Relaxed crystal structures

ErAl3(BO3)4 (R32), relaxed in r2SCAN0:
{"group": "R32", "cell": {"a": 9.216, "c": 7.157}, "sites": [["Er", "3a", 0, 0, 0], ["Al", "9d", 0.5559, 0, 0], ["B", "3b", 0, 0, 0.5], ["B", "9e", 0.4432, 0, 0.5], ["O", "9e", 0.5914, 0, 0.5], ["O", "9e", 0.8512, 0, 0.5], ["O", "18f", 0.0332, 0.2163, 0.1865]]}

B2O3 (P61), relaxed in r2SCAN0:
{"group": "P6_1", "cell": {"a": 4.501, "c": 12.047}, "sites": [["B", "6a", 0.0041, 0.3328, 0.003], ["B", "6a", 0.6301, 0.6613, 1], ["O", "6a", 0.3221, 0.4129, 0.0434], ["O", "6a", 0.721, -0.0004, 0.049], ["O", "6a", 0.9184, 0.6035, 0.0409]]}

B2O3 (P32), relaxed in r2SCAN0:
{"group": "P3_2", "cell": {"a": 4.516, "c": 24.487}, "sites": [["B", "3a", 0.6841, 0.3224, 0.0009], ["B", "3a", 0.3087, 0.6503, 0.0008], ["B", "3a", 0.3224, 0.9784, 0.0824], ["B", "3a", 0.6672, 0.6504, 0.0811], ["B", "3a", 0.3252, 0.6586, 0.1654], ["B", "3a", 0.667, 0.3309, 0.1654], ["B", "3a", 0.3232, 0.9792, 0.2494], ["B", "3a", 0.6681, 0.6517, 0.2495], ["O", "3a", -0.0009, 0.4041, 0.0216], ["O", "3a", 0.4103, -0.0066, 0.0237], ["O", "3a", 0.5862, 0.5815, 0.0203], ["O", "3a", -0.0065, 0.8988, 0.0935], ["O", "3a", 0.416, 0.7344, 0.1069], ["O", "3a", 0.5732, 0.3146, 0.1069], ["O", "3a", -0.0043, 0.406, 0.1761], ["O", "3a", 0.4122, 0.9945, 0.1908], ["O", "3a", 0.5797, 0.5781, 0.1908], ["O", "3a", -0.0044, 0.9135, 0.2606], ["O", "3a", 0.395, 0.7163, 0.274], ["O", "3a", 0.5955, 0.3194, 0.2742]]}

B2O3 (P1), relaxed in r2SCAN0:
{"group": "P1", "cell": {"a": 4.522, "b": 4.522, "c": 32.7, "alpha": 90, "beta": 90, "gamma": 120.16}, "sites": [["B", "1a", 0.684, 0.322, 0.0006], ["B", "1a", 0.3088, 0.6498, 0.0006], ["B", "1a", 0.3225, 0.9776, 0.0617], ["B", "1a", 0.6671, 0.6498, 0.0607], ["B", "1a", 0.3253, 0.6583, 0.1239], ["B", "1a", 0.6668, 0.3307, 0.1239], ["B", "1a", 0.3247, 0.9789, 0.1867], ["B", "1a", 0.6674, 0.6506, 0.1868], ["B", "1a", 0.3247, 0.6581, 0.2495], ["B", "1a", 0.6675, 0.3299, 0.2495], ["B", "1a", 0.3234, 0.9785, 0.3124], ["B", "1a", 0.6681, 0.6512, 0.3124], ["B", "1a", 0.6383, 0.3156, 0.3758], ["B", "1a", 0.3417, 0.6907, 0.3758], ["B", "1a", 0.656, 0.6771, 0.4369], ["B", "1a", 0.9829, 0.3326, 0.4359], ["B", "1a", 0.3339, 0.6744, 0.4991], ["B", "1a", 0.6641, 0.3329, 0.4991], ["B", "1a", 0.6551, 0.675, 0.5619], ["B", "1a", 0.9834, 0.3324, 0.562], ["B", "1a", 0.3343, 0.6751, 0.6247], ["B", "1a", 0.6627, 0.3323, 0.6247], ["B", "1a", 0.6561, 0.6765, 0.6875], ["B", "1a", 0.9833, 0.3317, 0.6876], ["B", "1a", 0.6775, 0.3614, 0.751], ["B", "1a", 0.3498, 0.6578, 0.751], ["B", "1a", 0.0215, 0.3432, 0.8121], ["B", "1a", 0.3493, 0.0164, 0.8111], ["B", "1a", 0.3415, 0.666, 0.8742], ["B", "1a", 0.6689, 0.3357, 0.8742], ["B", "1a", 0.0208, 0.3433, 0.9371], ["B", "1a", 0.3481, 0.016, 0.9372], ["O", "1a", 0.9988, 0.4037, 0.0161], ["O", "1a", 0.4105, 0.9927, 0.0177], ["O", "1a", 0.5859, 0.5808, 0.0151], ["O", "1a", 0.9938, 0.8984, 0.07], ["O", "1a", 0.4158, 0.7336, 0.08], ["O", "1a", 0.5735, 0.3143, 0.08], ["O", "1a", 0.9954, 0.406, 0.132], ["O", "1a", 0.4125, 0.9941, 0.1427], ["O", "1a", 0.5791, 0.5776, 0.1428], ["O", "1a", 0.9964, 0.9028, 0.1952], ["O", "1a", 0.4129, 0.7314, 0.2055], ["O", "1a", 0.5794, 0.3147, 0.2055], ["O", "1a", 0.9957, 0.4056, 0.2578], ["O", "1a", 0.4122, 0.9938, 0.2684], ["O", "1a", 0.5799, 0.5777, 0.2683], ["O", "1a", 0.996, 0.9126, 0.3207], ["O", "1a", 0.3955, 0.716, 0.3307], ["O", "1a", 0.5952, 0.3191, 0.3309], ["O", "1a", 0.4051, 0.0001, 0.3913], ["O", "1a", 0.5828, 0.5889, 0.3929], ["O", "1a", 0.9951, 0.4135, 0.3903], ["O", "1a", 0.9054, 0.0064, 0.4452], ["O", "1a", 0.3185, 0.584, 0.4552], ["O", "1a", 0.7411, 0.4263, 0.4552], ["O", "1a", 0.4108, 0.0037, 0.5072], ["O", "1a", 0.5822, 0.587, 0.5179], ["O", "1a", 0.9987, 0.4205, 0.518], ["O", "1a", 0.9073, 0.004, 0.5704], ["O", "1a", 0.3193, 0.587, 0.5807], ["O", "1a", 0.7358, 0.4205, 0.5807], ["O", "1a", 0.4101, 0.0034, 0.633], ["O", "1a", 0.5823, 0.5874, 0.6436], ["O", "1a", 0.9982, 0.4197, 0.6435], ["O", "1a", 0.9176, 0.0045, 0.6959], ["O", "1a", 0.3214, 0.6044, 0.7059], ["O", "1a", 0.7243, 0.4047, 0.7061], ["O", "1a", 0.5957, 0.5943, 0.7665], ["O", "1a", 0.0064, 0.4164, 0.7681], ["O", "1a", 0.4185, 0.004, 0.7655], ["O", "1a", 0.1012, 0.0943, 0.8203], ["O", "1a", 0.2655, 0.6812, 0.8304], ["O", "1a", 0.6854, 0.2581, 0.8304], ["O", "1a", 0.5936, 0.5889, 0.8822], ["O", "1a", 0.0053, 0.4172, 0.8932], ["O", "1a", 0.4218, 0.0009, 0.8932], ["O", "1a", 0.0867, 0.0819, 0.9454], ["O", "1a", 0.2836, 0.6784, 0.9555], ["O", "1a", 0.6806, 0.2755, 0.9557]]}
